Relaxed point defects in UO2Cl2 (Pnma)

Each is one defect in a periodic cell, named by the atoms that it adds and removes. Nearby atoms may have rearranged, and its site needn't be the most stable one. Unless it was free, the lattice is the bulk crystal's, which may come from another functional.

F in place of one O atom (Cl24FO23U12, charge -1), loosely relaxed in r2SCAN:
60
Lattice="5.7923 -8.4706 0 5.7923 0 -8.7897 5.7923 8.4706 8.7897" pbc="T T T"
Cl 6.845 -0.496 -7.692
O 10.604 -6.357 -6.947
O 7.691 2.12 -6.241
Cl 9.738 -3.747 -5.514
Cl 9.739 -0.5 -5.491
U 9.085 -6.361 -5.041
U 9.072 2.118 -5.017
O 6.939 -2.121 -4.886
O 10.452 -6.357 -3.926
O 10.44 2.116 -3.899
U 8.31 -2.128 -3.772
Cl 7.665 -7.977 -3.3
Cl 7.658 -4.741 -3.304
Cl 7.646 0.488 -3.287
Cl 7.644 3.745 -3.29
O 3.899 -2.11 -2.542
O 9.691 -2.139 -2.546
O 6.795 -2.131 -1.867
O 12.585 -2.105 -1.875
Cl 10.581 -4.757 -1.107
Cl 4.755 -4.732 -1.111
Cl 4.788 0.515 -1.106
Cl 10.534 0.492 -1.099
Cl 10.538 3.739 -1.1
U 5.413 -2.122 -0.641
U 11.207 -2.121 -0.645
U 11.202 6.356 -0.639
O 7.569 -6.353 -0.488
F 7.72 2.105 -0.549
O 13.343 2.109 -0.502
O 4.045 -2.103 0.477
O 9.843 -2.143 0.478
O 9.83 6.363 0.474
U 6.196 -6.353 0.623
U 11.982 2.115 0.622
U 6.17 2.114 0.679
Cl 6.848 -3.733 1.093
Cl 6.863 -0.473 1.093
Cl 12.64 -0.504 1.092
Cl 6.874 4.706 1.082
Cl 12.639 4.727 1.089
O 4.762 2.119 1.903
O 10.603 2.12 1.851
O 7.695 2.125 2.499
O 13.499 2.114 2.525
Cl 9.743 -3.736 3.298
Cl 9.745 -0.488 3.278
Cl 9.742 4.733 3.286
Cl 9.737 7.972 3.285
U 9.078 2.122 3.747
O 6.944 -2.116 3.893
O 6.95 6.355 3.91
O 10.441 2.121 4.872
U 8.31 -2.111 5.013
U 8.315 6.356 5.027
Cl 7.641 0.502 5.471
Cl 7.645 3.744 5.484
O 9.688 -2.114 6.24
O 6.791 6.354 6.927
Cl 10.554 0.5 7.673

F in place of one O atom (Cl24FO23U12, atomic moments summing to 1 μB), loosely relaxed in r2SCAN:
60
Lattice="5.7923 -8.4706 0 5.7923 0 -8.7897 5.7923 8.4706 8.7897" pbc="T T T"
Cl 6.824 -0.495 -7.684
O 10.589 -6.351 -6.937
O 7.688 2.12 -6.244
Cl 9.722 -3.742 -5.491
Cl 9.72 -0.505 -5.478
U 9.072 -6.354 -5.017
U 9.071 2.118 -5.026
O 6.924 -2.123 -4.873
O 10.446 -6.358 -3.91
O 10.421 2.117 -3.89
U 8.293 -2.119 -3.762
Cl 7.642 -7.978 -3.287
Cl 7.645 -4.731 -3.283
Cl 7.629 0.489 -3.288
Cl 7.63 3.749 -3.293
O 3.873 -2.121 -2.545
O 9.665 -2.12 -2.533
O 15.46 -2.118 -2.541
O 6.769 -2.121 -1.852
O 12.564 -2.116 -1.856
Cl 4.745 -4.727 -1.1
Cl 10.551 -4.735 -1.104
Cl 4.755 0.496 -1.101
Cl 10.548 0.492 -1.104
Cl 10.552 3.741 -1.105
U 5.394 -2.112 -0.625
U 11.193 -2.121 -0.628
F 7.712 2.119 -0.561
U 11.195 6.356 -0.626
O 7.547 -6.351 -0.475
O 13.347 2.116 -0.475
O 4.025 -2.112 0.485
O 9.828 -2.122 0.487
O 9.822 6.354 0.48
U 6.174 -6.35 0.631
U 11.973 2.118 0.631
U 6.165 2.128 0.668
Cl 6.82 -3.736 1.104
Cl 6.838 -0.487 1.096
Cl 12.619 -0.499 1.102
Cl 6.85 4.72 1.096
Cl 12.622 4.73 1.105
O 4.761 2.126 1.916
O 10.593 2.12 1.852
O 7.695 2.116 2.523
O 13.488 2.12 2.548
Cl 9.724 -3.727 3.308
Cl 9.728 -0.484 3.291
Cl 9.722 4.724 3.287
Cl 9.724 7.974 3.292
U 9.066 2.119 3.764
O 6.929 -2.108 3.907
O 6.924 6.359 3.906
O 10.433 2.12 4.879
U 8.297 -2.116 5.019
U 8.293 6.355 5.017
Cl 7.64 0.5 5.49
Cl 7.636 3.739 5.485
O 6.775 6.351 6.937
Cl 10.544 0.493 7.682
